Relaxed structures from a DFT study of a free-standing (111) film of 5 cation layers cut from polar orthorhombic (Pca21) Hf0.5Zr0.5O2; polar axis c, Hf and Zr in alternate planes, with 4 HF taken up on each face per 45 Å² cell

They can include metastable forms, forms that only their symmetry keeps from distorting, and reference structures, such as a clean host or a free molecule. Many lattices were held, and may come from another functional. Learned potentials proposed many of the starting structures, and made any amorphous part.

A film (8 F, 8 H, 10 Hf, 40 O and 10 Zr atoms), relaxed in r2SCAN+rVV10:
76
Lattice="7.1419 0 0 3.5415 6.3552 0 0 0 32.2" pbc="T T F"
H 10.033 5.25 7.02
H 2.56 3.771 7.423
O 3.265 4.467 7.445
H 5.391 2.665 7.535
O 5.863 1.84 7.731
H 6.807 2.111 7.71
F 8.528 2.707 7.975
F 6.121 4.614 8.34
F 0.846 0.243 8.868
F 8.676 5.804 8.879
O 3.745 2.657 9.279
Zr 3.566 4.77 9.703
Zr 1.899 1.833 9.84
Hf 5.289 1.408 9.954
O 6.933 2.569 10.083
Hf 7.142 4.625 10.051
O 3.407 0.328 10.455
O 9.063 3.835 10.563
O 5.166 4.618 10.792
O 6.444 0.009 10.982
O 4.696 2.082 11.795
O 1.613 1.514 11.854
O 7.246 4.63 12.179
Zr 3.488 0.497 12.71
Zr 5.385 3.728 12.833
Hf 8.828 3.393 12.915
O 3.371 4.502 12.866
Hf 7.163 0.263 12.95
O 6.967 2.299 13.481
O 5.422 5.809 13.545
O 5.202 0.144 13.653
O 2.922 2.074 13.972
O 8.244 4.07 14.749
O 5.147 3.509 14.854
O 7.233 0.244 15.129
Zr 7.041 2.478 15.67
O 3.382 0.151 15.787
Zr 8.929 5.725 15.786
Hf 5.224 5.401 15.868
Hf 3.596 2.283 15.955
O 5.436 1.445 16.503
O 3.364 4.304 16.466
O 1.617 2.119 16.606
O 6.493 4.086 16.919
O 4.639 6.064 17.719
O 8.715 5.522 17.828
O 3.654 2.253 18.098
Zr 1.804 1.378 18.712
O 6.94 2.141 18.719
Zr 3.45 4.509 18.686
Hf 5.246 1.054 18.867
Hf 7.154 4.259 18.878
O 6.881 6.286 19.341
O 8.977 3.431 19.451
O 5.195 4.09 19.582
O 10.004 6.085 19.954
O 4.534 1.721 20.673
O 1.62 1.151 20.765
O 7.281 4.357 21.063
Zr 3.374 0.094 21.465
Zr 5.344 3.4 21.707
Hf 8.723 3.024 21.795
O 3.292 4.128 21.757
O 6.829 2.01 22.045
Hf 3.559 6.312 21.985
O 5.371 5.448 22.287
F 8.648 6.164 22.518
F 2.824 1.611 22.855
F 8.322 3.622 23.611
O 5.091 2.999 23.796
F 7.151 0.086 23.957
H 5.701 2.404 24.245
H 4.358 3.417 24.44
H 2.492 3.821 24.799
H 3.442 5.019 24.935
O 3.352 4.076 25.18

A film (8 F, 8 H, 10 Hf, 40 O and 10 Zr atoms), relaxed in r2SCAN+rVV10:
76
Lattice="7.1419 0 0 3.5415 6.3552 0 0 0 31.9" pbc="T T F"
H 6.427 1.332 7.023
H 5.723 2.708 7.248
H 2.283 3.377 7.178
H 7.868 3.41 7.337
F 3.452 4.596 7.344
O 5.628 1.747 7.378
O 8.65 2.839 7.466
F 6.497 4.446 7.834
F 1.004 0.237 8.544
F 8.689 5.827 8.598
O 3.696 2.62 9.027
Zr 3.521 4.771 9.334
Hf 5.272 1.411 9.645
Zr 1.881 1.822 9.564
O 6.956 2.544 9.658
Hf 7.144 4.631 9.743
O 3.414 0.308 10.193
O 9.029 3.853 10.266
O 5.186 4.556 10.373
O 6.493 0.043 10.652
O 4.732 2.068 11.506
O 1.622 1.538 11.561
O 7.221 4.609 11.882
Zr 3.491 0.501 12.419
Zr 5.372 3.735 12.515
O 3.379 4.507 12.523
Hf 7.158 0.275 12.63
Hf 8.827 3.411 12.61
O 6.972 2.3 13.186
O 5.41 5.823 13.218
O 5.209 0.117 13.337
O 2.939 2.092 13.663
O 5.152 3.524 14.543
O 8.258 4.07 14.452
O 7.233 0.244 14.826
Zr 7.044 2.482 15.362
O 3.385 0.154 15.457
Zr 8.934 5.73 15.482
Hf 3.597 2.29 15.648
Hf 5.226 5.409 15.561
O 5.434 1.452 16.192
O 3.368 4.306 16.166
O 1.62 2.114 16.299
O 6.498 4.093 16.614
O 4.646 6.065 17.417
O 8.716 5.531 17.524
O 3.655 2.253 17.794
Zr 1.805 1.381 18.409
O 6.942 2.144 18.412
Zr 3.453 4.513 18.382
Hf 5.247 1.059 18.565
Hf 7.155 4.264 18.573
O 6.883 6.289 19.041
O 8.977 3.436 19.145
O 5.197 4.09 19.278
O 10.008 6.089 19.65
O 4.537 1.723 20.372
O 1.622 1.156 20.463
O 7.282 4.36 20.762
Zr 3.375 0.097 21.165
Zr 5.346 3.403 21.403
Hf 8.724 3.027 21.493
O 3.293 4.131 21.453
O 6.83 2.013 21.744
Hf 3.561 6.315 21.68
O 5.372 5.451 21.982
F 8.65 6.166 22.217
F 2.824 1.613 22.556
F 8.322 3.625 23.308
O 5.092 3.006 23.493
F 7.152 0.085 23.652
H 5.704 2.413 23.944
H 4.358 3.421 24.137
H 2.492 3.822 24.498
H 3.44 5.021 24.63
O 3.352 4.078 24.877

A film (8 F, 8 H, 10 Hf, 40 O and 10 Zr atoms), relaxed in r2SCAN+rVV10:
76
Lattice="7.1419 0 0 3.5415 6.3552 0 0 0 32" pbc="T T F"
H 4.306 4.219 7.018
H 6.184 0.788 7.116
H 2.79 3.819 7.153
O 3.426 4.564 7.242
O 5.953 1.634 7.52
H 6.773 2.172 7.505
F 8.57 2.762 7.789
F 6.115 4.588 8.099
F 0.922 0.225 8.696
F 8.684 5.763 8.659
O 3.755 2.665 9.099
Zr 3.556 4.776 9.529
Zr 1.907 1.843 9.628
Hf 5.279 1.404 9.744
O 6.92 2.569 9.841
Hf 7.135 4.616 9.826
O 3.419 0.322 10.24
O 9.052 3.836 10.376
O 5.172 4.622 10.587
O 6.44 0.016 10.776
O 1.612 1.511 11.642
O 4.705 2.079 11.596
O 7.242 4.625 11.965
Zr 3.492 0.494 12.499
Zr 5.389 3.727 12.628
O 3.374 4.503 12.648
Hf 7.167 0.264 12.747
Hf 8.829 3.392 12.703
O 6.971 2.299 13.277
O 5.425 5.81 13.34
O 5.204 0.139 13.445
O 2.925 2.073 13.762
O 8.247 4.07 14.54
O 5.149 3.51 14.649
O 7.234 0.243 14.922
Zr 7.044 2.479 15.464
O 3.384 0.151 15.581
Zr 8.929 5.724 15.579
Hf 3.598 2.282 15.746
Hf 5.226 5.402 15.662
O 5.438 1.445 16.294
O 3.366 4.303 16.26
O 1.619 2.118 16.399
O 6.497 4.087 16.714
O 4.641 6.064 17.514
O 8.716 5.523 17.623
O 3.656 2.252 17.891
Zr 1.807 1.378 18.507
O 6.943 2.141 18.513
Zr 3.453 4.509 18.48
Hf 5.248 1.054 18.661
Hf 7.157 4.259 18.673
O 6.883 6.286 19.137
O 8.979 3.432 19.246
O 5.197 4.089 19.377
O 10.006 6.085 19.749
O 4.537 1.72 20.468
O 1.622 1.151 20.56
O 7.282 4.356 20.859
Zr 3.376 0.094 21.261
Zr 5.346 3.4 21.502
Hf 8.725 3.023 21.592
O 3.294 4.127 21.554
O 6.831 2.009 21.843
Hf 3.561 6.311 21.781
O 5.373 5.448 22.081
F 8.649 6.162 22.314
F 2.827 1.61 22.652
F 8.325 3.62 23.407
O 5.094 3.002 23.592
F 7.152 0.08 23.752
H 5.705 2.408 24.042
H 4.361 3.417 24.237
H 2.494 3.817 24.603
H 3.442 5.016 24.736
O 3.354 4.073 24.982
